Relaxed surfaces of Sc4Nb4F27 (P-1)

Miller indices refer to the conventional cell with roughly a = 11.4 Å, b = 5.6 Å, c = 7.9 Å, alpha = 98.5°, beta = 95.0°, gamma = 90.5°. A slab's termination, or an adsorbate's site, needn't be the most stable one. Unless it was free, the lattice is the bulk crystal's, which may come from another functional.

A (001) slab (54 F, 8 Nb and 8 Sc atoms, net moment 2 μB), relaxed in r2SCAN with the first 28 atoms held:
70
Lattice="5.5997 0 0 0.0917 11.3945 0 0 0 30.2446" pbc="T T F"
Nb 5.321 11.056 12.819
F 0.998 1.217 12.873
Nb 5.246 5.259 12.962
F 3.971 9.502 13.042
F 0.984 6.783 13.08
Sc 2.497 8.142 13.218
F 1.192 9.683 13.307
Sc 2.506 2.453 13.38
F 3.661 0.827 13.55
F 1.209 4.007 13.461
F 3.836 6.681 13.534
F 4.159 3.612 13.597
F 5.534 11.125 14.861
F 5.383 5.356 14.994
F 2.374 8.136 15.25
F 2.223 2.367 15.384
F 3.597 9.88 16.648
F 4.004 1.271 16.695
F 3.92 6.811 16.711
F 0.948 9.485 16.783
F 0.965 3.809 16.938
Sc 5.251 11.038 16.865
Sc 5.26 5.35 17.027
F 3.786 3.99 17.203
F 1.173 6.709 17.164
Nb 2.511 8.233 17.283
F 1.067 0.881 17.371
Nb 2.436 2.436 17.426
F 3.497 7.404 7.41
F 3.296 1.576 7.728
F 5.052 5.859 8.602
F 4.909 9.115 8.671
F 5.205 0.468 8.794
F 2.165 8.921 8.882
F 2.113 3.219 9.061
F 2.269 6.009 9.276
Nb 3.693 7.491 9.257
Sc 0.795 10.296 9.257
F 4.989 3.202 9.431
Sc 0.796 4.654 9.359
Nb 3.586 1.709 9.565
F 2.189 0.176 9.755
F 5.083 7.365 10.566
F 4.502 0.745 11.142
F 0.296 10.012 11.072
F 2.737 7.964 11.171
F 2.83 2.525 11.341
F 0.799 4.815 11.264
F 4.006 5.195 11.541
F 3.751 8.296 18.704
F 4.927 10.967 18.904
F 1.358 8.677 18.981
F 3.163 1.352 19.103
F 5.02 5.527 19.074
F 1.861 3.48 19.173
F 2.674 6.127 19.679
F 5.476 1.921 20.489
Nb 4.079 0.388 20.679
F 2.767 10.29 20.814
Sc 1.361 8.838 20.886
Sc 1.361 3.196 20.988
Nb 4.063 6.001 20.988
F 5.488 7.483 20.969
F 5.643 10.273 21.183
F 5.591 4.571 21.362
F 2.46 1.629 21.45
F 2.848 4.377 21.573
F 2.704 7.633 21.642
F 4.369 0.522 22.516
F 4.259 6.088 22.835

A (210) slab (81 F, 12 Nb and 12 Sc atoms, net moment 3 μB), relaxed in r2SCAN with the first 44 atoms held:
105
Lattice="7.9195 0 0 0.6738 16.0272 0 0 0 27.2686" pbc="T T F"
F 1.066 0.335 11.423
F 1.15 4.083 11.426
F 1.425 8.551 11.444
F 1.342 12.163 11.371
F 6.927 8.207 11.674
F 4.195 0.052 11.925
F 4.51 7.864 11.904
F 4.785 12.331 11.922
F 4.593 4.252 11.976
F 6.907 1.365 12.191
F 0.356 6.249 13.116
Nb 0.368 8.319 13.227
F 6.855 12.487 13.206
F 0.894 14.39 13.2
Nb 0.168 0.391 13.3
F 6.673 4.046 13.251
Sc 0.924 12.357 13.339
Sc 0.739 4.292 13.399
F 0.652 10.363 13.398
F 4.292 10.204 13.48
F 2.748 4.468 13.597
F 2.944 12.362 13.599
F 2.158 0.142 13.67
F 2.354 8.036 13.672
F 0.809 2.3 13.789
Sc 4.178 0.148 13.929
F 4.45 2.142 13.871
Sc 4.362 8.213 13.87
Nb 4.734 4.185 14.041
F 6.349 8.459 14.018
Nb 4.934 12.113 13.969
F 6.166 0.017 14.063
F 4.882 14.141 14.069
F 4.746 6.255 14.152
F 6.115 11.14 15.077
F 0.317 0.173 15.347
F 0.509 8.253 15.292
F 0.907 12.452 15.344
F 0.592 4.641 15.365
F 6.094 4.297 15.595
F 3.677 3.954 15.825
F 3.952 8.421 15.843
F 4.036 12.169 15.846
F 3.76 0.342 15.898
F 1.4 0.125 7.512
F 1.723 7.831 7.602
F 0.599 4.636 7.672
F 5.648 11.757 8.036
F 5.202 3.864 8.093
F 1.237 10.323 9.127
F 6.978 0.308 9.155
F 7.245 8.27 9.165
F 3.341 12.127 9.238
Sc 1.274 0.307 9.323
F 1.065 2.343 9.341
Sc 1.455 8.308 9.341
Nb 1.042 4.36 9.417
Nb 1.343 12.347 9.368
F 3.391 0.479 9.52
F 3.639 8.496 9.485
F 3.015 4.284 9.589
F 1.76 14.324 9.576
F 5.223 14.3 9.733
Sc 5.315 12.24 9.785
F 7.317 12.609 9.84
Sc 5.045 4.194 9.888
F 5.215 6.222 9.895
F 1.226 6.324 9.879
F 7.05 4.297 10.046
Nb 5.293 0.134 10.223
Nb 5.499 8.254 10.191
F 5.2 2.114 10.267
F 5.584 10.296 10.381
F 7.088 15.057 11.253
F 6.613 13.478 16.016
F 7.397 2.22 16.892
F 7.816 10.394 17.01
Nb 7.738 12.377 17.05
Nb 7.523 4.258 17.079
F 5.966 8.197 17.229
Sc 7.713 0.265 17.43
F 3.834 6.192 17.425
F 7.826 6.287 17.367
Sc 7.97 8.318 17.385
F 6.383 15.955 17.412
F 8.494 14.238 17.509
F 4.037 14.236 17.611
F 1.837 0.478 17.675
F 2.083 8.272 17.675
F 1.719 12.027 17.743
F 1.461 4.005 17.777
Nb 3.771 0.159 17.93
Sc 3.655 4.196 17.921
Nb 4.051 8.165 17.857
F 4.055 10.181 17.933
Sc 3.841 12.219 17.94
F 3.955 2.178 17.977
F 5.786 4.286 18.105
F 6.051 12.21 18.113
F 7.605 0.682 19.212
F 7.812 8.628 19.182
F 4.49 7.875 19.599
F 3.383 4.563 19.682
F 3.699 12.444 19.739
F 4.787 15.968 19.705

A (010) slab (54 F, 8 Nb and 8 Sc atoms, net moment 2 μB), relaxed in r2SCAN with the first 24 atoms held:
70
Lattice="7.9195 0 0 -0.9923 11.3516 0 0 0 25.7756" pbc="T T F"
Nb 0.528 1.036 11.166
Nb 0.168 6.824 11.159
F 6.508 1.683 11.641
F 2.158 6.9 11.599
F 2.513 1.138 11.682
Sc 4.522 1.403 11.704
Sc 4.178 7.083 11.782
F 6.166 7.081 11.969
F 0.22 5.288 12.488
F -0.477 10.814 12.515
F 0.668 2.415 12.705
F 0.317 8.081 12.789
F 4.111 2.917 12.986
F 3.76 8.583 13.071
F 4.905 0.183 13.26
F 4.208 5.709 13.288
F 6.181 3.917 13.807
Sc 0.25 3.915 13.993
F 5.84 9.314 14.135
Sc -0.094 9.594 14.072
F 1.915 9.859 14.093
F 2.27 4.098 14.177
Nb 4.26 4.173 14.616
Nb 3.901 9.962 14.61
F 0.609 9.839 6.709
F 0.121 4.252 6.808
F 4.598 11.131 7.516
F 4.97 2.803 7.686
F 4.732 5.88 7.89
F 2.663 4.041 8.314
Sc 0.641 4.114 8.549
F 2.775 9.522 8.518
Sc 0.685 9.717 8.519
F 6.484 9.302 8.557
Nb 4.647 4.264 8.79
Nb 4.688 10.152 9.07
F 6.631 4.168 9.286
F 1.587 0.011 9.572
F 0.711 2.496 9.665
F 1.134 5.643 9.743
F 6.875 6.678 9.739
F 0.756 8.495 10.139
F 6.091 11.189 10.082
F 4.36 2.8 10.252
F 4.49 8.587 10.424
F 3.544 11.135 10.439
F 4.281 5.53 10.467
F 0.147 5.468 15.308
F -0.108 11.214 15.337
F -0.062 2.411 15.352
F 0.068 8.197 15.524
F 3.673 2.502 15.637
F 5.264 11.16 15.694
F 5.473 4.319 16.037
F 3.294 5.354 16.032
F 3.717 8.501 16.111
F 2.841 10.986 16.204
F 5.716 6.83 16.489
Nb 7.659 0.846 16.705
Nb -0.219 6.734 16.986
F 5.863 1.696 17.218
Sc 3.787 6.884 17.227
Sc 3.743 1.281 17.257
F 1.653 1.476 17.257
F 1.765 6.956 17.462
F -0.304 5.117 17.886
F -0.542 8.195 18.09
F 6.757 11.219 18.26
F 4.307 6.745 18.967
F 3.819 1.158 19.067

A (100) slab (27 F, 4 Nb and 4 Sc atoms, net moment 1 μB), relaxed in r2SCAN with the first 13 atoms held:
35
Lattice="5.5997 0 0 -1.1782 7.8314 0 0 0 26.4056" pbc="T T F"
Nb 0.716 0.48 11.37
F 0.929 2.52 11.483
Sc 0.646 4.509 11.748
F 0.282 6.463 12.027
F 2.187 0.844 12.781
F 4.965 0.563 12.937
F 4.592 4.189 12.883
F 1.943 4.289 13.289
Sc 3.492 0.618 14.308
F 2.425 6.454 14.306
F 3.369 2.641 14.495
Nb 3.506 4.675 14.58
F -0.813 6.061 14.673
F 4.128 1.271 6.909
F 4.478 5.279 7.407
F 2.435 6.847 8.484
Sc 3.511 1.206 8.624
F 3.093 3.28 8.652
Nb 3.595 5.269 9.026
F 1.845 0.724 9.569
F 4.789 1.308 10.104
F -0.636 4.29 10.166
F 4.293 6.768 10.156
F 2.225 5.006 10.563
F 1.881 0.47 15.499
F 4.818 0.642 15.859
F 4.848 3.945 15.976
F 2.313 4.786 16.252
F 1.036 2.476 17.189
Nb 0.791 0.452 17.264
F -0.343 6.226 17.299
Sc 0.648 4.456 17.35
F 2.486 0.306 18.023
F 5.089 0.545 18.561
F 0.771 4.431 19.159
